Relaxed point defects in MgZn4O5 (P3m1)

Each is one defect in a periodic cell, named by the atoms that it adds and removes. Nearby atoms may have rearranged, and its site needn't be the most stable one. Unless it was free, the lattice is the bulk crystal's, which may come from another functional.

Na in place of one Mg atom (Mg17NaO90Zn72, charge +1), relaxed in r2SCAN:
180
Lattice="9.7352 0 0 4.8676 8.4309 0 0 0 25.9006" pbc="T T T"
Mg 4.871 2.762 0.023
Mg 3.202 5.506 0.037
Mg 6.537 5.505 0.037
Mg 9.736 5.571 0.027
Mg 8.141 8.382 0.037
Mg 11.336 8.382 0.034
O 8.164 4.512 0.547
O 11.31 4.513 0.547
Na 4.871 8.112 0.547
O 3.239 1.83 0.567
O 6.503 1.829 0.566
O 4.869 4.63 0.582
O 9.739 7.444 0.585
O 6.78 7.256 0.706
O 12.699 7.257 0.706
Zn 3.256 1.788 2.547
Zn 6.477 1.788 2.546
Zn 8.124 4.584 2.524
Zn 11.342 4.585 2.524
Zn 4.865 4.612 2.568
Zn 6.606 7.335 2.621
Zn 12.862 7.336 2.621
Zn 9.734 7.429 2.556
Zn 9.735 1.728 3.007
O 4.869 8.258 3.141
O 1.617 2.709 3.188
O 4.867 2.731 3.179
O 8.118 2.709 3.187
O 3.221 5.468 3.235
O 6.512 5.467 3.235
O 9.734 5.537 3.165
O 8.142 8.383 3.247
O 11.328 8.383 3.248
Mg 9.735 5.553 5.149
Mg 1.652 2.748 5.195
Mg 4.868 2.739 5.157
Mg 8.084 2.747 5.194
Mg 3.235 5.523 5.2
Mg 6.501 5.522 5.2
Mg 4.868 8.281 5.172
Mg 8.126 8.363 5.209
Mg 11.345 8.363 5.209
O 9.736 1.768 5.626
O 3.256 1.81 5.742
O 6.481 1.81 5.741
O 4.868 4.604 5.743
O 8.133 4.606 5.738
O 11.339 4.607 5.739
O 6.503 7.404 5.727
O 9.736 7.41 5.75
O 12.97 7.405 5.728
Zn 3.251 1.819 7.723
Zn 6.477 1.82 7.722
Zn 9.732 1.801 7.664
Zn 4.864 4.62 7.721
Zn 8.12 4.629 7.719
Zn 11.343 4.63 7.719
Zn 6.494 7.427 7.716
Zn 9.732 7.429 7.726
Zn 12.97 7.429 7.716
O 1.604 2.743 8.291
O 8.125 2.742 8.291
O 4.865 2.754 8.34
O 3.238 5.558 8.32
O 6.491 5.557 8.319
O 9.732 5.563 8.341
O 4.865 8.374 8.293
O 8.109 8.375 8.319
O 11.356 8.376 8.319
Zn 1.62 2.784 10.284
Zn 4.871 2.787 10.32
Zn 8.121 2.784 10.284
Zn 3.247 5.596 10.306
Zn 6.494 5.596 10.305
Zn 9.738 5.597 10.32
Zn 4.871 8.41 10.285
Zn 8.116 8.41 10.304
Zn 11.361 8.41 10.304
O 9.738 1.847 10.904
O 3.24 1.853 10.909
O 6.5 1.853 10.909
O 4.87 4.663 10.915
O 8.113 4.652 10.91
O 11.362 4.652 10.91
O 6.489 7.472 10.904
O 9.738 7.474 10.913
O 12.987 7.472 10.903
Zn 3.239 1.879 12.89
Zn 6.492 1.879 12.89
Zn 9.733 1.879 12.885
Zn 4.865 4.688 12.893
Zn 8.11 4.684 12.89
Zn 11.356 4.684 12.89
Zn 6.486 7.499 12.884
Zn 9.733 7.498 12.892
Zn 12.98 7.499 12.884
O 3.242 0.004 13.502
O 6.49 0.004 13.502
O 9.734 0.006 13.502
O 4.866 2.813 13.505
O 8.113 2.814 13.51
O 11.354 2.814 13.511
O 6.49 5.627 13.503
O 9.733 5.624 13.505
O 12.978 5.627 13.503
Zn 3.247 0.042 15.474
Zn 6.495 0.042 15.474
Zn 9.739 0.049 15.474
Zn 4.871 2.852 15.481
Zn 8.117 2.855 15.485
Zn 11.362 2.854 15.485
Zn 6.493 5.666 15.475
Zn 9.739 5.663 15.479
Zn 12.985 5.666 15.475
O 3.248 1.912 16.103
O 6.494 1.912 16.102
O 9.738 1.916 16.111
O 4.871 4.728 16.102
O 8.113 4.731 16.104
O 11.364 4.731 16.103
O 6.49 7.539 16.103
O 9.738 7.539 16.101
O 12.986 7.539 16.102
Zn 3.241 1.938 18.072
Zn 6.488 1.938 18.071
Zn 9.732 1.953 18.081
Zn 4.866 4.76 18.069
Zn 8.101 4.767 18.073
Zn 11.363 4.766 18.072
Zn 6.48 7.57 18.065
Zn 9.731 7.569 18.067
Zn 12.983 7.57 18.065
O 3.236 0.062 18.716
O 6.493 0.062 18.714
O 9.732 0.074 18.725
O 4.865 2.885 18.687
O 8.104 2.891 18.693
O 11.361 2.89 18.693
O 6.48 5.707 18.722
O 9.733 5.697 18.692
O 12.987 5.705 18.719
Zn 4.872 2.917 20.65
Zn 3.241 0.086 20.677
Zn 6.496 0.088 20.674
Zn 9.738 0.124 20.682
Zn 8.087 2.943 20.657
Zn 11.39 2.941 20.657
Zn 6.468 5.745 20.685
Zn 9.738 5.732 20.654
Zn 13.009 5.741 20.681
O 3.256 1.963 21.269
O 6.485 1.963 21.27
O 9.737 2.007 21.254
O 4.87 4.778 21.327
O 8.104 4.82 21.284
O 11.371 4.819 21.283
O 9.736 7.595 21.329
O 6.461 7.619 21.406
O 13.01 7.617 21.399
Zn 3.281 1.954 23.229
Zn 6.451 1.954 23.231
Zn 9.733 2.182 23.171
Zn 4.866 4.738 23.299
Zn 8.096 4.83 23.252
Zn 11.368 4.827 23.251
Zn 6.633 7.528 23.339
Zn 12.819 7.518 23.327
Zn 9.73 7.57 23.302
O 8.033 2.964 23.791
O 11.435 2.963 23.789
O 4.867 2.88 23.945
O 9.734 5.705 23.936
O 3.263 0.109 23.955
O 6.467 0.108 23.953
O 6.457 5.723 23.959
O 13.011 5.72 23.957
O 9.73 0.684 24.465
O 9.741 1.646 25.678
Mg 1.686 2.722 25.726
Mg 8.058 2.72 25.727

Tl in place of one Mg atom (Mg17O90TlZn72, charge +1), loosely relaxed in r2SCAN:
180
Lattice="9.7352 0 0 4.8676 8.4309 0 0 0 25.9006" pbc="T T T"
Mg 3.297 0.011 0.005
Mg 6.438 0.013 0.005
Mg 4.864 2.81 0.024
Mg 1.657 2.856 0.005
Mg 8.071 2.856 0.002
Mg 3.229 5.574 0.004
Mg 6.504 5.568 0.002
Mg 9.735 5.624 0.029
O 3.236 1.871 0.584
O 6.495 1.873 0.584
O 4.866 4.691 0.584
O 8.119 4.692 0.605
O 11.354 4.693 0.603
O 9.737 7.491 0.603
O 9.731 2.042 0.66
O 6.627 7.413 0.66
O 12.85 7.421 0.658
Zn 3.245 1.874 2.578
Zn 6.485 1.874 2.578
Zn 4.865 4.68 2.578
Zn 8.113 4.685 2.591
Zn 11.354 4.685 2.589
Zn 9.733 7.491 2.589
Zn 9.732 1.914 2.679
Zn 6.523 7.472 2.678
Zn 12.944 7.474 2.676
O 9.735 0.001 3.15
O 3.257 0.011 3.217
O 6.476 0.012 3.217
O 1.638 2.817 3.217
O 4.865 2.81 3.189
O 8.093 2.816 3.218
O 3.247 5.604 3.217
O 6.484 5.602 3.218
O 9.734 5.621 3.206
Mg 0 0.001 5.168
Mg 3.254 0.006 5.2
Mg 6.481 0.006 5.2
Mg 1.631 2.817 5.201
Mg 4.867 2.811 5.176
Mg 8.102 2.816 5.202
Mg 3.245 5.611 5.2
Mg 6.489 5.61 5.201
Mg 9.735 5.622 5.189
O 3.25 1.878 5.737
O 6.484 1.878 5.737
O 9.735 1.873 5.71
O 4.867 4.679 5.737
O 8.116 4.687 5.739
O 11.355 4.687 5.739
O 6.488 7.497 5.71
O 9.736 7.492 5.739
O 12.983 7.497 5.71
Zn 3.245 1.873 7.723
Zn 6.482 1.872 7.723
Zn 9.732 1.87 7.708
Zn 4.863 4.677 7.723
Zn 8.111 4.683 7.725
Zn 11.351 4.683 7.725
Zn 6.485 7.493 7.708
Zn 9.732 7.489 7.725
Zn 12.98 7.494 7.708
O 4.864 2.808 8.323
O 8.112 2.806 8.309
O 11.352 2.807 8.31
O 6.486 5.622 8.31
O 9.732 5.619 8.321
O 12.978 5.623 8.309
O 8.107 8.427 8.31
O 11.359 8.427 8.31
O 14.601 8.43 8.308
Zn 0.005 0.004 10.298
Zn 3.248 0.003 10.299
Zn 6.497 0.004 10.299
Zn 1.626 2.813 10.299
Zn 4.872 2.814 10.307
Zn 8.118 2.813 10.299
Zn 3.251 5.626 10.299
Zn 6.494 5.626 10.299
Zn 9.74 5.625 10.305
O 3.247 1.875 10.902
O 6.496 1.876 10.902
O 9.739 1.876 10.902
O 4.871 4.689 10.902
O 8.115 4.686 10.9
O 11.364 4.686 10.899
O 6.493 7.498 10.902
O 9.739 7.5 10.9
O 12.986 7.498 10.902
Zn 3.241 1.871 12.884
Zn 6.489 1.871 12.884
Zn 9.733 1.871 12.884
Zn 4.865 4.684 12.885
Zn 8.109 4.682 12.882
Zn 11.357 4.681 12.882
Zn 6.487 7.493 12.884
Zn 9.733 7.494 12.882
Zn 12.979 7.493 12.884
O 4.866 2.809 13.496
O 8.111 2.81 13.5
O 11.356 2.81 13.5
O 6.489 5.62 13.5
O 9.734 5.62 13.494
O 12.978 5.62 13.5
O 4.866 8.43 13.5
O 8.111 8.429 13.5
O 11.356 8.429 13.5
Zn 0.003 0.003 15.478
Zn 3.248 0.002 15.476
Zn 6.493 0.002 15.476
Zn 1.625 2.813 15.476
Zn 4.87 2.813 15.472
Zn 8.116 2.813 15.477
Zn 3.248 5.624 15.476
Zn 6.493 5.624 15.477
Zn 9.738 5.623 15.47
O 3.248 1.876 16.092
O 6.491 1.876 16.092
O 9.738 1.876 16.094
O 4.87 4.684 16.092
O 8.117 4.687 16.092
O 11.358 4.687 16.092
O 6.493 7.496 16.094
O 9.737 7.494 16.092
O 12.982 7.496 16.094
Zn 3.245 1.873 18.06
Zn 6.481 1.872 18.059
Zn 9.732 1.872 18.064
Zn 4.862 4.677 18.059
Zn 8.114 4.685 18.059
Zn 11.348 4.684 18.059
Zn 6.488 7.492 18.064
Zn 9.731 7.485 18.059
Zn 12.976 7.492 18.063
O 3.247 0.001 18.691
O 6.482 -0.001 18.69
O 1.624 2.812 18.689
O 4.864 2.809 18.709
O 8.105 2.811 18.687
O 6.487 5.614 18.687
O 9.732 5.619 18.713
O 12.976 5.614 18.69
O 14.6 8.429 18.688
Zn 8.096 2.823 20.649
Zn 6.492 5.605 20.649
Zn 0.003 0.004 20.657
Zn 3.268 0.014 20.654
Zn 6.474 0.011 20.653
Zn 1.645 2.824 20.652
Zn 4.87 2.814 20.678
Zn 3.246 5.606 20.653
Zn 9.738 5.623 20.683
O 9.737 1.891 21.248
O 6.504 7.491 21.25
O 3.247 1.876 21.319
O 6.491 1.875 21.315
O 4.869 4.688 21.313
O 8.111 4.685 21.32
O 11.361 4.686 21.324
O 9.737 7.497 21.326
O 12.971 7.491 21.252
Zn 9.729 1.956 23.187
Zn 6.555 7.451 23.189
Zn 12.905 7.452 23.191
Zn 3.244 1.873 23.285
Zn 6.482 1.873 23.281
Zn 4.863 4.678 23.279
Zn 8.114 4.686 23.286
Zn 11.351 4.685 23.29
Zn 9.732 7.488 23.292
O 9.732 0.001 23.717
O 8.116 2.804 23.94
O 11.346 2.802 23.943
O 6.485 5.629 23.94
O 12.981 5.63 23.941
O 8.099 8.426 23.943
O 11.365 8.429 23.943
O 4.865 2.81 23.951
O 9.733 5.619 23.953
Tl 0.007 0.01 25.867

Tl in place of one Mg atom (Mg17O90TlZn72, charge -1), loosely relaxed in r2SCAN:
180
Lattice="9.7352 0 0 4.8676 8.4309 0 0 0 25.9006" pbc="T T T"
Mg 0.001 0 0.158
O 9.738 1.978 0.407
O 6.582 7.444 0.405
O 12.892 7.443 0.405
O 3.249 1.876 0.535
O 6.49 1.875 0.534
O 4.869 4.683 0.533
O 8.109 4.682 0.538
O 11.364 4.682 0.538
O 9.737 7.5 0.539
O 4.868 8.43 2.278
Zn 9.736 1.941 2.405
Zn 6.551 7.459 2.402
Zn 12.92 7.46 2.403
Zn 3.234 1.867 2.524
Zn 6.5 1.865 2.523
Zn 4.866 4.695 2.523
Zn 8.113 4.684 2.523
Zn 11.356 4.683 2.523
Zn 9.734 7.492 2.524
O 4.868 2.81 3.153
O 8.12 2.81 3.151
O 11.351 2.81 3.155
O 6.493 5.628 3.15
O 9.736 5.621 3.163
O 12.977 5.628 3.154
O 8.109 8.424 3.155
O 11.363 8.423 3.155
Tl 0 -0.001 4.913
Mg 6.478 -0.001 5.14
Mg 1.631 2.825 5.14
Mg 4.868 2.812 5.139
Mg 8.108 2.823 5.137
Mg 3.238 5.608 5.14
Mg 6.502 5.609 5.137
Mg 8.128 8.428 5.14
Mg 9.735 5.622 5.157
O 3.251 1.875 5.71
O 6.487 1.877 5.71
O 4.871 4.682 5.71
O 8.107 4.678 5.701
O 11.366 4.681 5.701
O 9.737 7.505 5.701
O 9.737 2.139 5.878
O 6.721 7.362 5.879
O 12.753 7.361 5.88
Zn 3.236 1.87 7.697
Zn 6.498 1.867 7.699
Zn 4.866 4.691 7.698
Zn 8.103 4.678 7.671
Zn 11.365 4.679 7.671
Zn 9.734 7.5 7.671
Zn 9.733 1.884 7.78
Zn 6.497 7.487 7.782
Zn 12.968 7.486 7.783
O 4.868 2.809 8.319
O 9.734 5.619 8.312
O -0.001 -0.001 8.387
O 3.271 0.017 8.372
O 6.463 0.015 8.376
O 1.648 2.824 8.375
O 8.085 2.824 8.377
O 3.247 5.589 8.378
O 6.488 5.59 8.377
Zn 3.264 0.01 10.332
Zn 6.483 0.006 10.336
Zn 1.64 2.822 10.336
Zn 4.873 2.814 10.291
Zn 8.106 2.819 10.337
Zn 3.247 5.612 10.338
Zn 6.494 5.612 10.338
Zn 9.738 5.623 10.286
Zn 0.006 0.004 10.355
O 3.26 1.882 10.959
O 6.484 1.88 10.959
O 9.741 1.885 10.954
O 4.87 4.674 10.96
O 8.127 4.693 10.958
O 11.349 4.694 10.959
O 6.503 7.495 10.953
O 9.738 7.482 10.958
O 12.978 7.493 10.954
Zn 3.25 1.875 12.924
Zn 6.482 1.875 12.924
Zn 9.734 1.877 12.921
Zn 4.865 4.674 12.925
Zn 8.118 4.686 12.923
Zn 11.348 4.686 12.924
Zn 6.493 7.491 12.92
Zn 9.733 7.484 12.923
Zn 12.974 7.49 12.921
O 3.246 -0.001 13.543
O 1.623 2.81 13.543
O 8.11 2.81 13.542
O 3.243 5.618 13.543
O 6.489 5.618 13.542
O 4.867 8.43 13.533
O 11.355 8.43 13.543
O 4.867 2.809 13.567
O 9.734 5.619 13.567
Zn 0.004 0.003 15.504
Zn 3.249 0.002 15.513
Zn 6.493 0.003 15.513
Zn 1.626 2.813 15.513
Zn 4.87 2.813 15.54
Zn 8.116 2.813 15.512
Zn 3.248 5.623 15.513
Zn 6.493 5.623 15.512
Zn 9.738 5.623 15.539
O 3.243 1.872 16.138
O 6.497 1.873 16.137
O 9.738 1.873 16.131
O 4.87 4.691 16.137
O 8.11 4.683 16.138
O 11.365 4.683 16.138
O 6.491 7.497 16.131
O 9.738 7.501 16.139
O 12.985 7.497 16.131
Zn 3.236 1.867 18.115
Zn 6.494 1.868 18.114
Zn 9.732 1.867 18.107
Zn 4.865 4.688 18.114
Zn 8.105 4.679 18.114
Zn 11.36 4.679 18.115
Zn 6.484 7.494 18.107
Zn 9.733 7.498 18.115
Zn 12.982 7.494 18.107
O 4.865 2.809 18.701
O 8.115 2.807 18.719
O 11.351 2.806 18.719
O 6.488 5.624 18.719
O 9.733 5.619 18.704
O 12.979 5.624 18.718
O 4.866 8.43 18.729
O 8.106 8.426 18.719
O 11.361 8.427 18.719
Zn 0.004 0.003 20.713
Zn 4.871 2.813 20.678
Zn 8.127 2.809 20.7
Zn 11.351 2.807 20.701
Zn 6.495 5.634 20.7
Zn 9.74 5.624 20.68
Zn 12.986 5.634 20.7
Zn 8.106 8.428 20.701
Zn 11.372 8.43 20.7
O 3.251 1.878 21.277
O 6.491 1.879 21.277
O 9.738 1.871 21.325
O 4.872 4.682 21.277
O 8.12 4.689 21.277
O 11.358 4.688 21.277
O 6.489 7.498 21.325
O 9.739 7.494 21.277
O 12.987 7.498 21.323
Zn 3.255 1.878 23.254
Zn 6.478 1.878 23.254
Zn 9.733 1.85 23.33
Zn 4.866 4.67 23.254
Zn 8.122 4.688 23.254
Zn 11.345 4.687 23.254
Zn 6.471 7.502 23.33
Zn 9.733 7.48 23.254
Zn 12.997 7.502 23.328
O 3.263 0.01 23.862
O 6.471 0.009 23.862
O 1.641 2.819 23.863
O 4.867 2.809 23.91
O 8.093 2.82 23.864
O 3.244 5.597 23.862
O 6.489 5.597 23.863
O 9.735 5.62 23.909
O 4.866 8.429 23.983
Mg 3.275 0.012 25.832
Mg 6.463 0.011 25.832
Mg 1.647 2.829 25.833
Mg 8.092 2.829 25.833
Mg 3.241 5.592 25.832
Mg 6.496 5.592 25.832
Mg 4.869 2.811 25.888
Mg 9.736 5.621 25.892

Tl in place of one Mg atom (Mg17O90TlZn72, atomic moments summing to 0.8 μB), loosely relaxed in r2SCAN:
180
Lattice="9.7352 0 0 4.8676 8.4309 0 0 0 25.9006" pbc="T T T"
Mg 0 -0.001 0.084
O 9.737 1.933 0.469
O 6.542 7.466 0.47
O 12.93 7.465 0.474
O 3.246 1.874 0.554
O 6.491 1.874 0.553
O 4.869 4.685 0.553
O 8.111 4.683 0.556
O 11.361 4.683 0.557
O 9.736 7.497 0.558
Zn 9.733 1.967 2.431
Zn 6.57 7.443 2.432
Zn 12.897 7.445 2.437
Zn 3.24 1.869 2.53
Zn 6.489 1.87 2.529
Zn 4.865 4.682 2.529
Zn 8.114 4.684 2.529
Zn 11.353 4.683 2.531
Zn 9.733 7.489 2.531
O 4.867 8.43 2.631
O 4.865 2.808 3.18
O 8.113 2.809 3.175
O 11.353 2.809 3.178
O 6.49 5.62 3.175
O 9.734 5.619 3.185
O 12.978 5.62 3.179
O 8.11 8.426 3.18
O 11.358 8.427 3.18
Tl 0.009 0.007 4.972
Mg 8.085 2.84 5.149
Mg 6.503 5.581 5.149
Mg 3.284 0.005 5.153
Mg 6.456 0.007 5.153
Mg 1.648 2.84 5.152
Mg 4.866 2.808 5.16
Mg 3.234 5.585 5.152
Mg 9.736 5.62 5.171
O 3.245 1.873 5.729
O 6.49 1.874 5.728
O 4.869 4.681 5.727
O 8.115 4.685 5.736
O 11.359 4.686 5.735
O 9.738 7.494 5.735
O 9.733 2.086 5.837
O 6.672 7.385 5.837
O 12.81 7.394 5.835
Zn 3.238 1.868 7.721
Zn 6.492 1.869 7.72
Zn 4.865 4.685 7.719
Zn 8.106 4.679 7.716
Zn 11.36 4.68 7.715
Zn 9.734 7.496 7.715
Zn 9.733 1.896 7.796
Zn 6.509 7.478 7.797
Zn 12.959 7.48 7.795
O 4.865 2.807 8.32
O 9.734 5.619 8.324
O 4.867 8.43 8.34
O 3.26 0.009 8.365
O 6.473 0.01 8.365
O 1.639 2.817 8.366
O 8.092 2.816 8.366
O 3.247 5.599 8.365
O 6.486 5.597 8.366
Zn 0.004 0.002 10.336
Zn 3.26 0.008 10.347
Zn 6.484 0.006 10.346
Zn 1.637 2.819 10.347
Zn 4.872 2.813 10.303
Zn 8.107 2.817 10.347
Zn 3.247 5.613 10.346
Zn 6.493 5.612 10.347
Zn 9.738 5.623 10.306
O 3.257 1.88 10.946
O 6.484 1.879 10.946
O 9.739 1.877 10.934
O 4.869 4.675 10.946
O 8.123 4.69 10.945
O 11.351 4.691 10.946
O 6.495 7.495 10.934
O 9.738 7.485 10.946
O 12.982 7.495 10.935
Zn 3.249 1.875 12.925
Zn 6.483 1.874 12.924
Zn 9.734 1.873 12.917
Zn 4.865 4.676 12.925
Zn 8.116 4.685 12.924
Zn 11.35 4.685 12.924
Zn 6.49 7.492 12.917
Zn 9.733 7.486 12.924
Zn 12.978 7.492 12.918
O 1.622 2.809 13.525
O 4.866 2.809 13.542
O 8.111 2.809 13.524
O 3.244 5.62 13.525
O 6.489 5.619 13.524
O 9.734 5.619 13.542
O 4.867 8.43 13.521
O 8.112 8.43 13.525
O 11.357 8.43 13.525
Zn 0.005 0.004 15.502
Zn 3.25 0.004 15.504
Zn 6.495 0.004 15.504
Zn 1.628 2.814 15.504
Zn 4.872 2.814 15.522
Zn 8.118 2.814 15.503
Zn 3.25 5.624 15.504
Zn 6.495 5.624 15.503
Zn 9.74 5.624 15.522
O 3.246 1.875 16.122
O 6.498 1.875 16.121
O 9.739 1.876 16.117
O 4.872 4.69 16.121
O 8.114 4.685 16.121
O 11.365 4.686 16.121
O 6.494 7.497 16.117
O 9.74 7.501 16.121
O 12.986 7.498 16.117
Zn 3.24 1.87 18.103
Zn 6.493 1.871 18.102
Zn 9.734 1.871 18.098
Zn 4.867 4.687 18.102
Zn 8.108 4.681 18.102
Zn 11.36 4.681 18.102
Zn 6.487 7.494 18.098
Zn 9.734 7.497 18.103
Zn 12.981 7.494 18.097
O 0 0 18.714
O 4.867 2.81 18.698
O 8.115 2.809 18.711
O 11.354 2.809 18.711
O 6.49 5.623 18.711
O 9.735 5.621 18.698
O 12.98 5.623 18.711
O 8.109 8.429 18.711
O 11.36 8.429 18.711
Zn 0.006 0.004 20.694
Zn 3.242 0 20.691
Zn 6.505 0.002 20.69
Zn 4.873 2.815 20.674
Zn 8.127 2.812 20.69
Zn 11.355 2.81 20.691
Zn 3.253 5.634 20.69
Zn 6.497 5.634 20.69
Zn 9.743 5.627 20.675
O 3.251 1.878 21.283
O 6.494 1.88 21.283
O 9.739 1.872 21.321
O 4.874 4.686 21.283
O 8.122 4.69 21.284
O 11.361 4.689 21.283
O 6.49 7.5 21.321
O 9.741 7.497 21.282
O 12.989 7.5 21.32
Zn 3.25 1.876 23.255
Zn 6.482 1.875 23.255
Zn 9.733 1.856 23.309
Zn 4.865 4.675 23.255
Zn 8.118 4.686 23.255
Zn 11.349 4.686 23.254
Zn 6.474 7.5 23.309
Zn 9.733 7.485 23.254
Zn 12.992 7.5 23.309
O 3.256 0.006 23.885
O 6.477 0.006 23.885
O 1.634 2.816 23.884
O 4.867 2.81 23.915
O 8.1 2.816 23.885
O 3.244 5.606 23.885
O 6.489 5.606 23.885
O 9.735 5.62 23.914
O 4.866 8.43 23.973
Mg 3.265 0.008 25.845
Mg 6.471 0.008 25.846
Mg 1.64 2.823 25.844
Mg 8.096 2.823 25.845
Mg 3.243 5.6 25.846
Mg 6.493 5.6 25.845
Mg 4.868 2.81 25.884
Mg 9.736 5.621 25.884

Li in place of one Mg atom (LiMg17O90Zn72, charge -1), relaxed in r2SCAN:
180
Lattice="9.7352 0 0 4.8676 8.4309 0 0 0 25.9006" pbc="T T T"
Mg 4.87 2.811 0.004
Mg 8.119 2.811 0.013
Mg 11.356 2.811 0.013
Mg 6.494 5.625 0.014
Mg 9.738 5.622 0.004
Mg 12.981 5.626 0.013
Mg 8.113 8.429 0.013
Mg 11.362 8.429 0.013
Mg 0.002 0.001 0.051
O 3.249 1.876 0.542
O 6.492 1.876 0.542
O 4.87 4.684 0.543
O 8.118 4.687 0.545
O 11.359 4.687 0.544
O 9.738 7.494 0.544
O 9.738 1.885 0.556
O 6.502 7.491 0.557
O 12.974 7.492 0.556
Zn 3.241 1.871 2.529
Zn 6.492 1.87 2.53
Zn 4.866 4.685 2.53
Zn 8.112 4.683 2.533
Zn 11.357 4.682 2.533
Zn 9.734 7.492 2.532
Zn 9.735 1.847 2.572
Zn 6.468 7.505 2.574
Zn 13 7.505 2.573
O 3.254 0.003 3.138
O 6.481 0.002 3.138
O 1.63 2.815 3.138
O 4.868 2.809 3.139
O 8.105 2.815 3.138
O 3.243 5.611 3.139
O 6.491 5.61 3.139
O 9.736 5.62 3.145
O 4.867 8.429 3.11
Li 0 0.001 5.123
Mg 3.221 0 5.117
Mg 6.518 0.002 5.118
Mg 1.613 2.789 5.118
Mg 4.869 2.813 5.115
Mg 8.127 2.787 5.118
Mg 3.26 5.642 5.119
Mg 6.481 5.644 5.119
Mg 9.737 5.622 5.124
O 3.257 1.878 5.686
O 6.483 1.88 5.686
O 9.739 1.91 5.691
O 4.872 4.678 5.686
O 8.109 4.679 5.674
O 11.368 4.681 5.674
O 6.522 7.48 5.692
O 9.739 7.506 5.674
O 12.954 7.479 5.69
Zn 9.734 1.84 7.614
Zn 8.102 4.677 7.644
Zn 11.364 4.677 7.644
Zn 6.459 7.507 7.614
Zn 9.733 7.5 7.644
Zn 13.006 7.506 7.613
Zn 3.237 1.867 7.657
Zn 6.494 1.867 7.658
Zn 4.866 4.688 7.658
O 4.867 2.808 8.299
O 8.113 2.807 8.302
O 11.355 2.808 8.301
O 6.489 5.622 8.302
O 9.734 5.618 8.279
O 12.979 5.621 8.303
O 4.866 8.429 8.341
O 8.11 8.428 8.301
O 11.358 8.427 8.302
Zn 0.008 0.006 10.289
Zn 3.249 0.003 10.267
Zn 6.501 0.002 10.268
Zn 1.626 2.814 10.267
Zn 4.875 2.816 10.271
Zn 8.125 2.814 10.267
Zn 3.251 5.63 10.268
Zn 6.499 5.631 10.268
Zn 9.742 5.625 10.255
O 3.251 1.878 10.916
O 6.498 1.877 10.916
O 9.742 1.882 10.929
O 4.874 4.69 10.917
O 8.121 4.69 10.914
O 11.361 4.689 10.913
O 6.501 7.497 10.929
O 9.741 7.495 10.913
O 12.984 7.497 10.929
Zn 3.242 1.871 12.889
Zn 6.488 1.871 12.889
Zn 9.733 1.873 12.896
Zn 4.865 4.682 12.889
Zn 8.11 4.682 12.886
Zn 11.354 4.682 12.886
Zn 6.489 7.491 12.896
Zn 9.732 7.49 12.886
Zn 12.976 7.491 12.896
O 1.622 2.81 13.533
O 4.865 2.808 13.53
O 8.109 2.81 13.533
O 3.242 5.616 13.533
O 6.489 5.617 13.533
O 9.733 5.619 13.531
O 8.114 8.43 13.533
O 11.353 8.43 13.533
O 14.601 8.429 13.534
Zn 0.004 0.004 15.51
Zn 3.251 0.004 15.509
Zn 6.493 0.004 15.509
Zn 1.628 2.815 15.509
Zn 4.872 2.814 15.506
Zn 8.116 2.814 15.509
Zn 3.249 5.623 15.509
Zn 6.495 5.623 15.509
Zn 9.739 5.624 15.507
O 3.25 1.877 16.142
O 6.493 1.877 16.142
O 9.739 1.877 16.14
O 4.871 4.686 16.142
O 8.117 4.687 16.143
O 11.36 4.687 16.143
O 6.495 7.497 16.14
O 9.739 7.496 16.142
O 12.983 7.497 16.14
Zn 3.241 1.87 18.124
Zn 6.486 1.87 18.124
Zn 9.731 1.87 18.122
Zn 4.864 4.681 18.124
Zn 8.108 4.68 18.125
Zn 11.353 4.68 18.125
Zn 6.486 7.491 18.122
Zn 9.731 7.49 18.125
Zn 12.976 7.49 18.122
O 4.864 2.808 18.743
O 8.11 2.807 18.742
O 11.354 2.807 18.742
O 6.487 5.618 18.742
O 9.731 5.618 18.744
O 12.977 5.618 18.742
O 8.109 8.428 18.742
O 11.354 8.428 18.742
O 14.599 8.428 18.739
Zn 0.003 0.002 20.724
Zn 3.247 0.002 20.728
Zn 6.494 0.002 20.728
Zn 1.625 2.812 20.728
Zn 4.871 2.813 20.729
Zn 8.117 2.812 20.728
Zn 3.248 5.624 20.728
Zn 6.493 5.624 20.728
Zn 9.738 5.623 20.729
O 3.247 1.875 21.331
O 6.493 1.875 21.331
O 9.738 1.873 21.335
O 4.87 4.687 21.332
O 8.115 4.686 21.332
O 11.361 4.686 21.332
O 6.491 7.497 21.335
O 9.737 7.497 21.331
O 12.984 7.497 21.335
Zn 3.242 1.871 23.32
Zn 6.49 1.871 23.32
Zn 9.734 1.865 23.326
Zn 4.866 4.684 23.32
Zn 8.11 4.681 23.32
Zn 11.357 4.682 23.32
Zn 6.483 7.495 23.326
Zn 9.733 7.493 23.319
Zn 12.984 7.495 23.326
O 1.622 2.809 23.931
O 4.867 2.809 23.927
O 8.112 2.809 23.931
O 3.244 5.62 23.931
O 6.49 5.619 23.932
O 9.734 5.62 23.927
O 8.112 8.43 23.931
O 11.357 8.43 23.931
O 4.867 8.43 23.955
